Relaxed structures from a DFT study of gaseous SiCl4; name: silicon tetrachloride

They can include metastable forms and fragments. An ion may have rearranged or come apart. Learned potentials proposed many of the starting structures.

The cation of SiCl4 (4 Cl and 1 Si atoms, charge +1, doublet), relaxed in ωB97X-D3(BJ):
5
pbc="F F F"
Si 0.106 -0.189 0.102
Cl 1.52 -1.178 -0.829
Cl 0.302 1.88 -0.047
Cl -0.413 -0.8 1.891
Cl -1.516 0.287 -1.117

The anion of SiCl4 (4 Cl and 1 Si atoms, charge -1, doublet), relaxed in ωB97X-D3(BJ):
5
pbc="F F F"
Si -0.306 -0.124 0.097
Cl 1.301 -1.156 -0.795
Cl 0.413 1.851 0.254
Cl 0.109 -0.744 2.219
Cl -1.517 0.174 -1.775
